Relaxed structures from a DFT study of acac adsorbed on Ni/Si-terminated NiSi(010) (axes b < a < c)

They can include metastable forms and reference structures, such as a clean host or a free molecule. Learned potentials proposed many of the starting structures, and made any amorphous part.

A slab (C5H7Ni40O2Si40), relaxed in rev-vdW-DF2 with the first 32 atoms held:
94
Lattice="11.2008 0 0 -5.6004 10.3126 0 0 0 22.5" pbc="T T F"
Ni 1.742 0.04 6
Ni 7.342 0.04 6
Si -0.473 0.931 6
Si 5.128 0.931 6
Ni 1.058 2.618 6
Ni 6.659 2.618 6
Si 3.273 3.509 6
Si 8.873 3.509 6
Ni 1.742 5.196 6
Ni 7.343 5.196 6
Si -0.473 6.087 6
Si 5.128 6.087 6
Ni 1.058 7.774 6
Ni 6.659 7.774 6
Si -2.328 8.666 6
Si 3.273 8.666 6
Si 2.328 1.647 7.682
Si 7.928 1.647 7.682
Ni -1.058 2.538 7.682
Ni 4.542 2.538 7.682
Si 0.473 4.225 7.682
Si 6.073 4.225 7.682
Ni -1.742 5.117 7.682
Ni 3.858 5.117 7.682
Si -3.273 6.803 7.682
Si 2.328 6.803 7.682
Ni -1.058 7.695 7.682
Ni 4.542 7.695 7.682
Si 0.473 9.382 7.682
Si 6.073 9.382 7.682
Ni -1.742 10.273 7.682
Ni 3.858 10.273 7.682
Si -0.471 0.939 9.349
Si 5.144 0.931 9.345
Ni 1.04 2.632 9.344
Si 3.23 3.505 9.321
Ni 7.366 5.197 9.342
Si 5.172 6.096 9.301
Ni 6.675 7.791 9.345
Si 3.249 8.69 9.324
Ni 1.741 0.061 9.403
Ni 7.342 0.058 9.363
Ni 6.677 2.625 9.39
Si 8.878 3.496 9.352
Ni 1.721 5.203 9.38
Si -0.471 6.088 9.355
Ni 1.032 7.787 9.357
Si -2.314 8.671 9.38
Ni 3.874 5.13 10.915
Ni 4.526 7.69 10.941
Ni 4.533 2.551 10.97
Si 6.024 4.254 10.986
Ni -1.714 5.096 11.012
Si -3.254 6.771 11.032
Si 2.366 6.829 10.981
Si 0.429 9.364 11.03
Si 6.028 9.359 11.006
Ni -1.731 10.303 11.029
Ni 3.874 10.269 11.042
Si 7.972 1.648 11.08
Si 2.329 1.735 11.073
Ni -1.067 2.527 11.054
Si 0.478 4.163 11.092
Ni -1.087 7.662 11.113
Ni 1.732 0.083 12.445
Ni 7.336 0.034 12.534
Ni 6.663 2.708 12.518
Ni 7.235 5.247 12.53
Ni 1.827 5.258 12.484
Ni 1.083 7.784 12.533
Ni 6.613 7.787 12.524
Si -0.39 0.936 12.637
Si 5.247 0.947 12.615
Si 3.29 3.544 12.649
Si 3.208 8.605 12.646
Si -2.468 8.664 12.634
Si 8.822 3.587 12.702
Si -0.352 6.032 12.702
Si 5.087 6.079 12.664
Ni 1.123 2.696 12.814
O -1.053 5.483 14.125
O 10.296 1.143 14.251
C -1.321 4.07 14.32
C -0.007 3.364 14.55
C 0.147 1.987 14.671
H 1.52 0.393 15.149
H 0.718 3.98 15.096
H 8.07 4.524 15.427
C 1.135 1.328 15.585
C 8.998 3.947 15.563
H 8.735 2.893 15.735
H 1.978 1.994 15.814
H -1.672 4.339 16.446
H 0.617 1.069 16.526

A slab (C5H7Ni40O2Si40), relaxed in rev-vdW-DF2 with the first 32 atoms held:
94
Lattice="11.2008 0 0 -5.6004 10.3126 0 0 0 22.5" pbc="T T F"
Ni 1.742 0.04 6
Ni 7.342 0.04 6
Si -0.473 0.931 6
Si 5.128 0.931 6
Ni 1.058 2.618 6
Ni 6.659 2.618 6
Si 3.273 3.509 6
Si 8.873 3.509 6
Ni 1.742 5.196 6
Ni 7.343 5.196 6
Si -0.473 6.087 6
Si 5.128 6.087 6
Ni 1.058 7.774 6
Ni 6.659 7.774 6
Si -2.328 8.666 6
Si 3.273 8.666 6
Si 2.328 1.647 7.682
Si 7.928 1.647 7.682
Ni -1.058 2.538 7.682
Ni 4.542 2.538 7.682
Si 0.473 4.225 7.682
Si 6.073 4.225 7.682
Ni -1.742 5.117 7.682
Ni 3.858 5.117 7.682
Si -3.273 6.803 7.682
Si 2.328 6.803 7.682
Ni -1.058 7.695 7.682
Ni 4.542 7.695 7.682
Si 0.473 9.382 7.682
Si 6.073 9.382 7.682
Ni -1.742 10.273 7.682
Ni 3.858 10.273 7.682
Si -0.468 0.92 9.348
Si 5.149 0.93 9.337
Ni 6.64 2.628 9.34
Si 3.278 3.517 9.349
Si 8.815 3.499 9.306
Si -0.405 6.103 9.28
Ni 1.086 7.798 9.35
Si -2.348 8.697 9.319
Ni 1.731 0.056 9.373
Ni 7.346 0.057 9.403
Ni 1.073 2.622 9.38
Ni 1.781 5.205 9.352
Ni 7.313 5.208 9.373
Si 5.093 6.087 9.387
Ni 6.621 7.785 9.36
Si 3.288 8.659 9.388
Ni -1.091 2.541 10.931
Ni -1.707 5.128 10.86
Si -3.194 6.848 10.932
Ni -1.044 7.693 10.92
Ni 4.54 2.528 11.003
Si 0.423 4.253 10.97
Si 0.454 9.372 11.043
Si 5.997 9.365 11.027
Ni -1.698 10.282 11.009
Ni 3.828 10.292 11.046
Si 2.38 1.659 11.063
Si 7.902 1.727 11.101
Si 6.08 4.165 11.065
Ni 3.894 5.08 11.12
Si 2.321 6.756 11.072
Ni 4.487 7.658 11.162
Ni 7.489 5.267 12.393
Ni 1.734 0.036 12.5
Ni 0.988 2.677 12.471
Ni 6.727 7.798 12.49
Ni 7.29 0.114 12.554
Si -0.39 0.922 12.615
Si 8.943 3.553 12.642
Ni 1.652 5.187 12.56
Ni 0.982 7.77 12.561
Si -2.358 8.624 12.601
Si 5.194 1.007 12.684
Si 3.165 3.456 12.738
Si -0.501 6.021 12.651
Si 5.328 6.038 12.677
Si 3.089 8.672 12.678
Ni 6.723 2.773 12.79
O 4.165 1.209 14.021
O 4.907 5.4 14.229
C 4.045 2.623 14.328
C 5.445 3.123 14.623
C 5.766 4.462 14.724
H 7.448 5.785 14.986
H 2.157 2.303 15.342
H 6.027 2.445 15.263
C 6.903 4.995 15.531
C 3.143 2.746 15.552
H 3.003 3.805 15.816
H 7.604 4.202 15.82
H 3.593 2.217 16.407
H 6.485 5.463 16.44
